Relaxed structures: Fm-3m NdSb(100) on P42/mnm ZnSb2O6(100)

2 cells of NdSb(100) on 1 of ZnSb2O6(100), with [011] along [010]; the film is strained by +3.4% and +3.0% in the plane and −0.6% along its normal. The learned potential PET-MAD placed the film on the substrate, for up to three pairs of terminations. DFT then relaxed up to 6 Å on each side of the interface, with the rest of the substrate held and the rest of the film rigid, and the same atoms of each slab alone.

The interface (8 Nd, 48 O, 24 Sb and 8 Zn atoms), relaxed in r2SCAN+rVV10:
88
Lattice="4.6675 0 0 0 9.299 0 0 0 44.8" pbc="T T F"
O 2.943 2.947 7.192
O 2.948 6.352 7.193
O 3.112 0 7.354
Zn 2.572 4.65 8.031
Sb 2.387 1.566 8.341
Sb 2.388 7.731 8.341
O 1.287 0 9.056
O 1.242 3.003 9.135
O 1.242 6.295 9.133
O 3.666 1.577 9.805
O 3.711 4.65 9.759
O 3.665 7.724 9.806
Sb 4.65 3.098 10.64
Sb 4.65 6.203 10.639
Zn 0.031 0.002 10.693
O 0.886 4.651 11.511
O 0.945 1.612 11.562
O 0.945 7.689 11.562
O 3.228 0.001 12.117
O 3.271 3.051 12.074
O 3.272 6.248 12.075
Sb 2.334 1.559 12.992
Zn 2.334 4.65 12.992
Sb 2.334 7.74 12.992
O 1.449 0 13.876
O 1.404 3.04 13.922
O 1.404 6.259 13.922
O 3.737 1.609 14.396
O 3.783 4.65 14.441
O 3.737 7.689 14.396
Zn 0 0 15.326
Sb 0 3.091 15.326
Sb 0 6.208 15.326
O 0.885 4.65 16.21
O 0.93 1.609 16.256
O 0.93 7.689 16.256
O 3.264 3.04 16.729
O 3.264 6.259 16.729
O 3.218 0 16.775
Sb 2.334 1.559 17.659
Zn 2.334 4.65 17.659
Sb 2.334 7.74 17.659
O 1.449 0 18.544
O 1.404 3.04 18.589
O 1.404 6.259 18.589
O 3.737 1.609 19.063
O 3.783 4.65 19.109
O 3.737 7.689 19.063
Zn 0 0 19.993
Sb 0 3.091 19.993
Sb 0 6.208 19.993
O 0.952 1.599 20.882
O 0.897 4.654 20.879
O 0.928 7.684 20.913
O 3.312 3.048 21.429
O 3.265 6.241 21.441
O 3.245 9.25 21.473
Sb 2.351 1.549 22.273
Sb 2.285 7.704 22.347
Zn 2.377 4.671 22.429
O 1.394 0.025 23.133
O 1.406 3.043 23.171
O 1.296 6.29 23.304
O 3.623 1.57 23.792
O 3.568 7.644 23.851
O 3.806 4.649 24.006
Zn 4.522 9.27 24.357
Sb 0.148 3.08 24.707
Sb 0.043 6.293 24.89
O 0.848 8.055 25.544
O 1.187 4.799 25.609
O 1.1 1.717 27.624
Nd 1.337 8.705 27.644
Sb 3.635 1.709 27.732
Sb 3.658 6.354 27.659
Nd 1.386 4.023 27.773
Nd 3.74 6.34 30.926
Sb 1.4 8.643 30.942
Nd 3.752 1.678 30.97
Sb 1.398 4.029 30.985
Sb 3.732 1.682 34.101
Nd 1.405 4.006 34.133
Sb 3.732 6.332 34.101
Nd 1.405 8.656 34.133
Nd 3.738 1.69 37.251
Nd 3.738 6.339 37.251
Sb 1.398 4.01 37.412
Sb 1.398 8.659 37.412

The strained slab of Fm-3m NdSb(100) alone (8 Nd and 8 Sb atoms), relaxed in r2SCAN+rVV10:
16
Lattice="4.6675 0 0 0 9.299 0 0 0 23.04" pbc="T T F"
Sb 3.756 1.637 6.745
Sb 3.756 6.286 6.745
Nd 1.423 3.962 6.919
Nd 1.423 8.611 6.92
Nd 3.759 1.632 9.95
Nd 3.758 6.282 9.95
Sb 1.424 3.957 10.001
Sb 1.424 8.607 10.001
Sb 3.757 1.625 13.131
Sb 3.757 6.275 13.131
Nd 1.431 3.949 13.164
Nd 1.431 8.599 13.164
Nd 3.763 1.632 16.282
Nd 3.763 6.282 16.282
Sb 1.424 3.953 16.442
Sb 1.424 8.602 16.442
